Relaxed structures from a DFT study of a neutral As atom on Si's site in Br-covered Si(001)-2×1

They can include metastable forms and reference structures, such as a clean host or a free molecule. Learned potentials proposed many of the starting structures, and made any amorphous part.

A slab (AsBr16H32Si223), relaxed in r2SCAN+rVV10 with the first 64 atoms held:
272
Lattice="15.3748 0 0 0 15.3748 0 0 0 32.5" pbc="T T F"
H 1.133 1.922 6
H 2.711 1.922 6
H 4.977 1.922 6
H 6.554 1.922 6
H 8.82 1.922 6
H 10.398 1.922 6
H 12.664 1.922 6
H 14.242 1.922 6
H 1.133 5.766 6
H 2.711 5.766 6
H 4.977 5.766 6
H 6.554 5.766 6
H 8.82 5.766 6
H 10.398 5.766 6
H 12.664 5.766 6
H 14.242 5.766 6
H 1.133 9.609 6
H 2.711 9.609 6
H 4.977 9.609 6
H 6.554 9.609 6
H 8.82 9.609 6
H 10.398 9.609 6
H 12.664 9.609 6
H 14.242 9.609 6
H 1.133 13.453 6
H 2.711 13.453 6
H 4.977 13.453 6
H 6.554 13.453 6
H 8.82 13.453 6
H 10.398 13.453 6
H 12.664 13.453 6
H 14.242 13.453 6
Si 0 1.922 6.968
Si 3.844 1.922 6.968
Si 7.687 1.922 6.968
Si 11.531 1.922 6.968
Si 0 5.766 6.968
Si 3.844 5.766 6.968
Si 7.687 5.766 6.968
Si 11.531 5.766 6.968
Si 0 9.609 6.968
Si 3.844 9.609 6.968
Si 7.687 9.609 6.968
Si 11.531 9.609 6.968
Si 0 13.453 6.968
Si 3.844 13.453 6.968
Si 7.687 13.453 6.968
Si 11.531 13.453 6.968
Si 0 0 8.327
Si 3.844 0 8.327
Si 7.687 0 8.327
Si 11.531 0 8.327
Si 0 3.844 8.327
Si 3.844 3.844 8.327
Si 7.687 3.844 8.327
Si 11.531 3.844 8.327
Si 0 7.687 8.327
Si 3.844 7.687 8.327
Si 7.687 7.687 8.327
Si 11.531 7.687 8.327
Si 0 11.531 8.327
Si 3.844 11.531 8.327
Si 7.687 11.531 8.327
Si 11.531 11.531 8.327
Si 1.922 0.001 9.683
Si 5.765 0 9.686
Si 9.609 -0.001 9.681
Si 13.453 -0.001 9.687
Si 1.922 3.844 9.682
Si 5.766 3.843 9.686
Si 9.609 3.843 9.681
Si 13.453 3.843 9.687
Si 1.922 7.688 9.682
Si 5.766 7.689 9.686
Si 9.609 7.688 9.68
Si 13.453 7.687 9.687
Si 1.922 11.531 9.682
Si 5.765 11.532 9.686
Si 9.609 11.532 9.681
Si 13.453 11.53 9.687
Si 1.923 1.924 11.04
Si 5.765 1.922 11.047
Si 9.611 1.921 11.037
Si 13.454 1.921 11.048
Si 1.921 5.766 11.038
Si 5.764 5.766 11.045
Si 9.61 5.766 11.036
Si 13.454 5.766 11.048
Si 1.921 9.609 11.04
Si 5.764 9.61 11.047
Si 9.609 9.61 11.037
Si 13.452 9.608 11.049
Si 1.921 13.453 11.039
Si 5.765 13.454 11.049
Si 9.609 13.453 11.038
Si 13.453 13.452 11.048
Si 0.006 1.922 12.404
Si 3.84 1.922 12.404
Si 7.694 1.918 12.399
Si 11.526 1.919 12.402
Si 0.006 5.766 12.404
Si 3.838 5.766 12.401
Si 7.693 5.766 12.397
Si 11.524 5.765 12.401
Si 0.005 9.611 12.404
Si 3.838 9.611 12.404
Si 7.692 9.615 12.399
Si 11.523 9.61 12.403
Si 0.006 13.453 12.403
Si 3.837 13.454 12.402
Si 7.693 13.454 12.401
Si 11.525 13.452 12.402
Si 0.01 0 13.762
Si 3.832 0 13.762
Si 7.697 0 13.762
Si 0.01 3.844 13.761
Si 3.831 3.848 13.763
Si 7.698 3.843 13.752
Si 11.528 3.844 13.759
Si 0.009 7.688 13.761
Si 3.828 7.685 13.761
Si 7.696 7.689 13.752
Si 11.525 7.685 13.762
Si 0.009 11.532 13.762
Si 3.831 11.534 13.762
Si 7.696 11.533 13.762
Si 11.522 11.532 13.762
Si 11.523 15.373 13.761
Si 1.921 0 15.142
Si 13.454 -0.001 15.102
Si 1.921 3.843 15.143
Si 5.772 3.83 15.097
Si 9.606 3.824 15.131
Si 13.454 3.842 15.103
Si 1.92 7.691 15.144
Si 5.769 7.706 15.094
Si 9.603 7.704 15.135
Si 13.453 7.69 15.104
Si 1.919 11.534 15.143
Si 5.763 11.537 15.098
Si 9.608 11.535 15.139
Si 13.452 11.533 15.102
Si 5.765 15.373 15.099
Si 9.611 15.37 15.139
Si 5.709 5.77 16.42
Si 13.454 5.767 16.449
Si 1.919 1.922 16.511
Si 5.757 1.916 16.455
Si 9.616 1.915 16.511
Si 13.455 1.92 16.454
Si 1.918 5.766 16.506
Si 9.666 5.761 16.468
Si 1.917 9.613 16.512
Si 5.756 9.618 16.454
Si 9.614 9.618 16.512
Si 13.454 9.612 16.454
Si 1.92 13.454 16.512
Si 5.762 13.455 16.456
Si 9.61 13.452 16.513
Si 13.453 13.454 16.455
Si 3.868 1.92 17.844
Si 7.657 1.91 17.827
Si 11.566 1.919 17.843
Si 15.344 1.92 17.845
As 7.657 5.766 17.843
Si 15.343 5.766 17.848
Si 3.867 9.617 17.844
Si 7.654 9.621 17.828
Si 11.565 9.616 17.844
Si 15.342 9.611 17.845
Si 3.871 13.456 17.843
Si 7.655 13.453 17.839
Si 11.562 13.455 17.843
Si 15.343 13.453 17.844
Si 3.86 5.77 17.86
Si 11.573 5.767 17.859
Si 3.885 0.001 19.205
Si 11.578 -0.001 19.205
Si 15.328 -0.001 19.204
Si 3.88 3.841 19.204
Si 7.647 3.79 19.241
Si 11.585 3.838 19.204
Si 15.33 3.842 19.203
Si 3.879 7.699 19.205
Si 7.639 7.742 19.243
Si 11.584 7.696 19.203
Si 15.327 7.689 19.203
Si 3.884 11.537 19.205
Si 7.64 11.533 19.208
Si 11.577 11.536 19.205
Si 15.328 11.532 19.203
Si 7.64 15.373 19.208
Si 1.919 0.002 20.472
Si 9.609 0 20.468
Si 1.917 3.846 20.474
Si 9.627 3.85 20.479
Si 1.914 7.691 20.475
Si 9.623 7.681 20.477
Si 1.918 11.535 20.471
Si 9.609 11.533 20.468
Si 5.762 0.002 20.653
Si 13.454 0 20.655
Si 13.458 3.844 20.658
Si 5.749 3.854 20.66
Si 5.745 7.686 20.665
Si 13.456 7.688 20.658
Si 5.761 11.535 20.653
Si 13.453 11.533 20.655
Si 1.919 1.923 21.8
Si 9.603 1.918 21.799
Si 1.918 5.769 21.801
Si 9.606 5.766 21.81
Si 1.916 9.614 21.801
Si 9.602 9.612 21.797
Si 1.919 13.456 21.8
Si 9.606 13.454 21.799
Si 5.766 1.922 22.048
Si 13.454 1.921 22.05
Si 13.451 9.612 22.049
Si 5.762 13.455 22.049
Si 13.453 13.454 22.049
Si 5.761 5.769 22.06
Si 13.453 5.767 22.05
Si 5.763 9.617 22.051
Si 0.095 1.926 23.292
Si 3.745 1.926 23.288
Si 7.781 1.926 23.291
Si 11.433 1.923 23.286
Si 0.094 5.77 23.293
Si 3.739 5.768 23.294
Si 7.781 5.769 23.296
Si 11.437 5.764 23.293
Si 0.093 9.615 23.293
Si 3.742 9.611 23.289
Si 7.78 9.612 23.29
Si 11.432 9.606 23.286
Si 0.095 13.458 23.292
Si 3.745 13.454 23.288
Si 7.78 13.457 23.288
Si 11.433 13.453 23.285
Si 0.717 0.004 24.501
Si 3.13 0.002 24.498
Si 8.402 0.002 24.499
Si 10.813 -0.001 24.495
Si 0.714 3.847 24.503
Si 3.125 3.845 24.503
Si 8.402 3.845 24.504
Si 10.813 3.842 24.501
Si 0.712 7.693 24.503
Si 3.124 7.692 24.502
Si 8.401 7.692 24.503
Si 10.813 7.688 24.501
Si 0.714 11.536 24.503
Si 3.126 11.534 24.5
Si 8.4 11.536 24.498
Si 10.812 11.531 24.494
Br 3.868 0.003 26.593
Br 7.673 0.005 26.597
Br 11.555 -0.001 26.589
Br 15.365 0.007 26.6
Br 3.862 3.844 26.599
Br 7.668 3.848 26.6
Br 11.549 3.839 26.597
Br 15.356 3.85 26.6
Br 3.861 7.69 26.598
Br 7.668 7.691 26.599
Br 11.548 7.685 26.596
Br 15.355 7.692 26.6
Br 3.863 11.53 26.596
Br 7.67 11.533 26.596
Br 11.552 11.524 26.588
Br 15.358 11.538 26.601

A slab (AsBr16H32Si223), relaxed in r2SCAN+rVV10 with the first 64 atoms held:
272
Lattice="15.3748 0 0 0 15.3748 0 0 0 32.5" pbc="T T F"
H 1.133 1.922 6
H 2.711 1.922 6
H 4.977 1.922 6
H 6.554 1.922 6
H 8.82 1.922 6
H 10.398 1.922 6
H 12.664 1.922 6
H 14.242 1.922 6
H 1.133 5.766 6
H 2.711 5.766 6
H 4.977 5.766 6
H 6.554 5.766 6
H 8.82 5.766 6
H 10.398 5.766 6
H 12.664 5.766 6
H 14.242 5.766 6
H 1.133 9.609 6
H 2.711 9.609 6
H 4.977 9.609 6
H 6.554 9.609 6
H 8.82 9.609 6
H 10.398 9.609 6
H 12.664 9.609 6
H 14.242 9.609 6
H 1.133 13.453 6
H 2.711 13.453 6
H 4.977 13.453 6
H 6.554 13.453 6
H 8.82 13.453 6
H 10.398 13.453 6
H 12.664 13.453 6
H 14.242 13.453 6
Si 0 1.922 6.968
Si 3.844 1.922 6.968
Si 7.687 1.922 6.968
Si 11.531 1.922 6.968
Si 0 5.766 6.968
Si 3.844 5.766 6.968
Si 7.687 5.766 6.968
Si 11.531 5.766 6.968
Si 0 9.609 6.968
Si 3.844 9.609 6.968
Si 7.687 9.609 6.968
Si 11.531 9.609 6.968
Si 0 13.453 6.968
Si 3.844 13.453 6.968
Si 7.687 13.453 6.968
Si 11.531 13.453 6.968
Si 0 0 8.327
Si 3.844 0 8.327
Si 7.687 0 8.327
Si 11.531 0 8.327
Si 0 3.844 8.327
Si 3.844 3.844 8.327
Si 7.687 3.844 8.327
Si 11.531 3.844 8.327
Si 0 7.687 8.327
Si 3.844 7.687 8.327
Si 7.687 7.687 8.327
Si 11.531 7.687 8.327
Si 0 11.531 8.327
Si 3.844 11.531 8.327
Si 7.687 11.531 8.327
Si 11.531 11.531 8.327
Si 1.922 0 9.681
Si 5.766 0.001 9.686
Si 9.609 -0.001 9.681
Si 13.453 0 9.686
Si 1.922 3.842 9.682
Si 5.768 3.84 9.689
Si 9.607 3.838 9.681
Si 13.453 3.841 9.687
Si 1.922 7.688 9.683
Si 5.766 7.689 9.683
Si 9.609 7.686 9.678
Si 13.453 7.687 9.688
Si 1.921 11.534 9.681
Si 5.767 11.537 9.686
Si 9.607 11.535 9.683
Si 13.453 11.532 9.687
Si 1.921 1.921 11.039
Si 9.612 1.92 11.042
Si 13.455 1.92 11.05
Si 1.919 5.765 11.037
Si 5.75 5.771 11.046
Si 9.628 5.768 11.034
Si 13.458 5.763 11.047
Si 1.917 9.611 11.037
Si 5.747 9.608 11.043
Si 9.624 9.604 11.037
Si 13.456 9.609 11.048
Si 1.921 13.454 11.04
Si 9.611 13.454 11.042
Si 13.454 13.453 11.049
Si 5.764 1.921 11.052
Si 5.763 13.455 11.052
Si 0.006 1.921 12.405
Si 3.836 1.92 12.404
Si 7.694 1.921 12.401
Si 11.529 1.918 12.405
Si 7.697 5.71 12.367
Si 0.008 5.763 12.406
Si 3.829 5.759 12.406
Si 11.533 5.758 12.406
Si 0.005 9.611 12.406
Si 3.83 9.617 12.405
Si 11.533 9.615 12.407
Si 7.688 9.666 12.367
Si 0.007 13.454 12.405
Si 3.835 13.456 12.405
Si 7.694 13.455 12.401
Si 11.527 13.455 12.405
Si 0.01 0 13.764
Si 3.833 0.001 13.766
Si 7.698 0 13.77
Si 11.524 -0.001 13.766
Si 0.011 3.841 13.763
Si 3.83 3.839 13.765
Si 7.699 3.832 13.782
Si 11.526 3.838 13.766
Si 0.011 7.687 13.76
Si 3.823 7.689 13.75
As 7.698 7.688 13.765
Si 11.534 7.686 13.751
Si 0.01 11.533 13.763
Si 3.83 11.536 13.766
Si 7.696 11.543 13.782
Si 11.526 11.535 13.766
Si 1.921 0 15.146
Si 5.764 0.002 15.105
Si 13.455 0 15.105
Si 1.92 3.842 15.147
Si 5.76 3.836 15.106
Si 9.617 3.836 15.149
Si 13.457 3.84 15.106
Si 5.71 7.693 15.147
Si 13.456 7.688 15.11
Si 1.919 11.534 15.147
Si 5.759 11.539 15.107
Si 9.616 11.538 15.147
Si 13.456 11.532 15.106
Si 9.612 15.373 15.146
Si 1.921 7.686 15.151
Si 9.669 7.681 15.189
Si 1.922 1.921 16.516
Si 5.767 1.919 16.462
Si 9.612 1.916 16.52
Si 13.455 1.92 16.458
Si 9.607 5.746 16.527
Si 1.923 5.763 16.514
Si 5.774 5.751 16.465
Si 13.456 5.763 16.456
Si 1.921 9.611 16.514
Si 5.771 9.629 16.468
Si 9.604 9.623 16.523
Si 13.454 9.611 16.456
Si 1.922 13.455 16.516
Si 5.765 13.458 16.462
Si 9.61 13.456 16.52
Si 13.454 13.454 16.458
Si 3.874 1.922 17.847
Si 7.658 1.92 17.848
Si 11.565 1.92 17.847
Si 15.345 1.92 17.847
Si 3.873 5.77 17.845
Si 11.569 5.767 17.848
Si 15.346 5.764 17.846
Si 3.87 9.608 17.848
Si 11.565 9.606 17.845
Si 15.345 9.608 17.846
Si 3.873 13.456 17.847
Si 7.657 13.453 17.848
Si 11.564 13.453 17.847
Si 15.345 13.452 17.847
Si 7.659 5.763 17.857
Si 7.657 9.61 17.856
Si 3.89 0.001 19.208
Si 7.643 -0.001 19.209
Si 11.578 0 19.207
Si 15.33 -0.001 19.206
Si 3.893 3.845 19.205
Si 7.645 3.838 19.211
Si 11.579 3.842 19.206
Si 15.331 3.842 19.205
Si 3.892 7.689 19.207
Si 7.643 7.686 19.212
Si 11.577 7.688 19.207
Si 15.331 7.686 19.205
Si 3.89 11.534 19.206
Si 7.642 11.534 19.211
Si 11.575 11.531 19.205
Si 15.33 11.53 19.205
Si 1.922 0 20.472
Si 9.611 -0.001 20.472
Si 1.924 3.845 20.47
Si 9.613 3.842 20.474
Si 1.923 7.687 20.471
Si 9.612 7.686 20.475
Si 1.922 11.531 20.471
Si 9.61 11.531 20.474
Si 5.766 0 20.658
Si 13.454 -0.001 20.657
Si 5.767 3.843 20.659
Si 13.455 3.843 20.656
Si 5.766 7.687 20.661
Si 13.455 7.687 20.657
Si 5.765 11.531 20.659
Si 13.453 11.528 20.655
Si 1.923 1.923 21.798
Si 9.612 1.92 21.801
Si 1.923 5.766 21.799
Si 9.611 5.764 21.801
Si 1.924 9.609 21.798
Si 9.61 9.609 21.801
Si 1.923 13.453 21.798
Si 9.61 13.453 21.8
Si 13.455 1.921 22.049
Si 13.454 5.765 22.049
Si 13.454 9.608 22.05
Si 13.454 13.451 22.048
Si 5.767 1.921 22.051
Si 5.767 5.765 22.052
Si 5.767 9.61 22.052
Si 5.766 13.453 22.051
Si 0.098 1.923 23.288
Si 3.748 1.921 23.289
Si 7.786 1.922 23.289
Si 11.438 1.92 23.29
Si 0.098 5.766 23.288
Si 3.748 5.764 23.289
Si 7.786 5.766 23.29
Si 11.437 5.764 23.29
Si 0.098 9.61 23.288
Si 3.748 9.608 23.289
Si 7.785 9.61 23.291
Si 11.436 9.608 23.289
Si 0.097 13.453 23.288
Si 3.747 13.452 23.289
Si 7.785 13.454 23.29
Si 11.437 13.451 23.289
Si 0.716 0.001 24.498
Si 3.128 -0.001 24.499
Si 8.405 0 24.5
Si 0.716 3.844 24.499
Si 3.128 3.843 24.5
Si 8.405 3.843 24.501
Si 10.817 3.842 24.5
Si 0.716 7.688 24.499
Si 3.129 7.686 24.5
Si 8.405 7.688 24.501
Si 10.817 7.686 24.5
Si 0.716 11.532 24.499
Si 3.129 11.53 24.5
Si 8.404 11.532 24.501
Si 10.817 11.53 24.5
Si 10.818 15.373 24.5
Br 3.861 0 26.595
Br 7.672 0.001 26.597
Br 15.357 0.002 26.595
Br 3.862 3.841 26.596
Br 7.67 3.844 26.597
Br 11.55 3.841 26.597
Br 15.357 3.847 26.596
Br 3.863 7.687 26.596
Br 7.672 7.688 26.597
Br 11.551 7.685 26.596
Br 15.358 7.689 26.595
Br 3.862 11.528 26.596
Br 7.671 11.533 26.597
Br 11.551 11.527 26.596
Br 15.357 11.534 26.595
Br 11.551 15.371 26.597

A slab (AsBr15H32Si223), relaxed in r2SCAN+rVV10 with the first 64 atoms held:
271
Lattice="15.3748 0 0 0 15.3748 0 0 0 32.5" pbc="T T F"
H 1.133 1.922 6
H 2.711 1.922 6
H 4.977 1.922 6
H 6.554 1.922 6
H 8.82 1.922 6
H 10.398 1.922 6
H 12.664 1.922 6
H 14.242 1.922 6
H 1.133 5.766 6
H 2.711 5.766 6
H 4.977 5.766 6
H 6.554 5.766 6
H 8.82 5.766 6
H 10.398 5.766 6
H 12.664 5.766 6
H 14.242 5.766 6
H 1.133 9.609 6
H 2.711 9.609 6
H 4.977 9.609 6
H 6.554 9.609 6
H 8.82 9.609 6
H 10.398 9.609 6
H 12.664 9.609 6
H 14.242 9.609 6
H 1.133 13.453 6
H 2.711 13.453 6
H 4.977 13.453 6
H 6.554 13.453 6
H 8.82 13.453 6
H 10.398 13.453 6
H 12.664 13.453 6
H 14.242 13.453 6
Si 0 1.922 6.968
Si 3.844 1.922 6.968
Si 7.687 1.922 6.968
Si 11.531 1.922 6.968
Si 0 5.766 6.968
Si 3.844 5.766 6.968
Si 7.687 5.766 6.968
Si 11.531 5.766 6.968
Si 0 9.609 6.968
Si 3.844 9.609 6.968
Si 7.687 9.609 6.968
Si 11.531 9.609 6.968
Si 0 13.453 6.968
Si 3.844 13.453 6.968
Si 7.687 13.453 6.968
Si 11.531 13.453 6.968
Si 0 0 8.327
Si 3.844 0 8.327
Si 7.687 0 8.327
Si 11.531 0 8.327
Si 0 3.844 8.327
Si 3.844 3.844 8.327
Si 7.687 3.844 8.327
Si 11.531 3.844 8.327
Si 0 7.687 8.327
Si 3.844 7.687 8.327
Si 7.687 7.687 8.327
Si 11.531 7.687 8.327
Si 0 11.531 8.327
Si 3.844 11.531 8.327
Si 7.687 11.531 8.327
Si 11.531 11.531 8.327
Si 1.922 0 9.681
Si 5.765 0 9.687
Si 9.609 0 9.681
Si 13.453 0 9.687
Si 1.922 3.844 9.681
Si 5.765 3.844 9.688
Si 9.609 3.844 9.681
Si 13.453 3.843 9.687
Si 1.922 7.687 9.682
Si 5.765 7.687 9.687
Si 9.609 7.687 9.681
Si 13.453 7.687 9.687
Si 1.922 11.531 9.681
Si 5.765 11.531 9.688
Si 9.609 11.531 9.681
Si 13.453 11.531 9.687
Si 1.922 1.922 11.036
Si 5.765 1.922 11.049
Si 9.609 1.922 11.037
Si 13.453 1.921 11.048
Si 1.922 5.765 11.037
Si 5.765 5.765 11.048
Si 9.609 5.765 11.037
Si 13.453 5.765 11.048
Si 1.922 9.61 11.037
Si 5.765 9.609 11.048
Si 9.609 9.609 11.037
Si 13.453 9.609 11.048
Si 1.922 13.453 11.036
Si 5.765 13.453 11.049
Si 9.609 13.453 11.037
Si 13.453 13.454 11.048
Si 0.007 1.92 12.401
Si 3.836 1.922 12.401
Si 7.694 1.921 12.402
Si 11.525 1.921 12.401
Si 0.007 5.765 12.402
Si 3.837 5.766 12.402
Si 7.694 5.765 12.402
Si 11.525 5.765 12.401
Si 0.007 9.609 12.402
Si 3.837 9.61 12.402
Si 7.694 9.609 12.401
Si 11.525 9.61 12.401
Si 0.007 13.454 12.401
Si 3.836 13.454 12.401
Si 7.694 13.453 12.402
Si 11.525 13.454 12.401
Si 0.013 0 13.762
Si 3.831 0 13.761
Si 7.697 0 13.762
Si 11.522 0 13.76
Si 0.01 3.842 13.76
Si 3.832 3.843 13.76
Si 7.697 3.843 13.76
Si 11.522 3.843 13.76
Si 0.011 7.687 13.76
Si 3.833 7.688 13.76
Si 7.697 7.687 13.76
Si 11.522 7.688 13.76
Si 0.01 11.532 13.76
Si 3.832 11.532 13.76
Si 7.697 11.532 13.76
Si 11.521 11.532 13.76
Si 1.922 0 15.147
Si 5.763 0 15.098
Si 9.61 0 15.141
Si 13.455 0 15.098
Si 1.921 3.842 15.141
Si 5.764 3.842 15.097
Si 9.61 3.842 15.139
Si 13.454 3.841 15.098
Si 1.922 7.687 15.142
Si 5.765 7.688 15.098
Si 9.61 7.687 15.139
Si 13.454 7.687 15.097
Si 1.921 11.532 15.142
Si 5.764 11.532 15.097
Si 9.61 11.533 15.139
Si 13.453 11.534 15.098
Si 5.763 1.921 16.449
Si 13.454 1.92 16.45
Si 5.764 5.765 16.446
Si 13.456 5.763 16.446
Si 5.764 9.611 16.447
Si 13.456 9.611 16.446
Si 5.763 13.454 16.448
Si 1.921 1.924 16.515
Si 9.61 1.921 16.509
Si 1.921 5.764 16.509
Si 9.611 5.764 16.505
Si 1.921 9.611 16.509
Si 9.61 9.61 16.505
Si 1.922 13.451 16.515
Si 9.61 13.453 16.509
Si 13.454 13.455 16.45
Si 3.876 1.924 17.844
Si 7.654 1.919 17.834
Si 11.564 1.918 17.84
Si 15.341 1.923 17.843
Si 3.874 5.764 17.837
Si 7.656 5.764 17.832
Si 11.566 5.761 17.832
Si 15.343 5.765 17.839
Si 3.874 9.611 17.836
Si 7.656 9.611 17.832
Si 11.566 9.613 17.832
Si 15.343 9.61 17.839
Si 3.876 13.451 17.844
Si 7.654 13.456 17.834
Si 11.564 13.456 17.84
Si 15.341 13.451 17.843
Si 3.888 0 19.201
Si 7.639 0 19.198
Si 11.571 0 19.205
Si 15.325 0 19.201
Si 3.893 3.848 19.205
Si 7.641 3.841 19.19
Si 11.582 3.841 19.196
Si 15.326 3.847 19.203
Si 3.886 7.687 19.191
Si 7.642 7.688 19.186
Si 11.587 7.687 19.182
Si 15.329 7.687 19.198
Si 3.893 11.527 19.205
Si 7.641 11.534 19.19
Si 11.582 11.533 19.196
Si 15.325 11.528 19.203
Si 9.609 3.834 20.448
Si 9.62 7.687 20.433
Si 9.609 11.541 20.448
Si 1.919 0 20.463
Si 9.6 0 20.471
Si 1.921 3.845 20.464
Si 1.922 7.687 20.46
Si 1.92 11.53 20.464
Si 5.763 7.688 20.634
Si 13.452 7.687 20.647
Si 5.765 0 20.65
Si 13.449 0 20.652
Si 5.776 3.849 20.654
Si 13.45 3.851 20.659
Si 5.776 11.526 20.653
Si 13.45 11.524 20.659
Si 1.918 1.922 21.79
Si 9.599 1.926 21.796
Si 1.92 5.767 21.79
Si 9.617 5.765 21.751
Si 1.921 9.607 21.789
Si 9.617 9.61 21.751
Si 9.599 13.449 21.795
Si 1.918 13.453 21.79
Si 5.765 1.924 22.043
Si 13.448 1.924 22.045
Si 5.781 5.78 22.041
Si 5.781 9.595 22.041
Si 5.765 13.451 22.043
Si 13.448 13.451 22.045
Si 13.446 5.779 22.056
Si 13.446 9.596 22.056
Si 7.824 5.831 23.248
Si 7.824 9.544 23.247
Si 0.094 1.923 23.282
Si 3.745 1.923 23.278
Si 7.776 1.937 23.295
Si 11.427 1.924 23.281
Si 0.1 5.775 23.291
Si 3.755 5.764 23.269
Si 11.405 5.77 23.274
Si 0.1 9.6 23.291
Si 3.755 9.611 23.27
Si 11.405 9.605 23.274
Si 7.776 13.438 23.295
Si 0.094 13.452 23.282
Si 3.745 13.452 23.278
Si 11.427 13.451 23.281
Si 0.715 0 24.491
Si 3.127 0 24.488
Si 8.398 0 24.496
Si 10.812 0 24.49
Si 0.716 3.845 24.49
Si 3.129 3.846 24.487
Si 10.802 3.847 24.485
Si 8.391 3.893 24.473
Si 0.744 7.687 24.513
Si 3.162 7.687 24.482
Si 10.71 7.687 24.463
Si 0.716 11.529 24.489
Si 3.129 11.529 24.486
Si 8.39 11.482 24.473
Si 10.802 11.528 24.485
As 8.266 7.688 24.72
Br 4.047 7.686 26.525
Br 3.865 -0.001 26.583
Br 7.677 -0.001 26.599
Br 11.552 0 26.584
Br 15.36 0 26.589
Br 3.852 3.844 26.587
Br 11.542 3.848 26.58
Br 15.36 3.841 26.587
Br 7.656 4.021 26.57
Br 0.023 7.688 26.615
Br 11.487 7.687 26.55
Br 7.656 11.353 26.57
Br 3.851 11.535 26.587
Br 11.543 11.526 26.58
Br 15.358 11.532 26.586
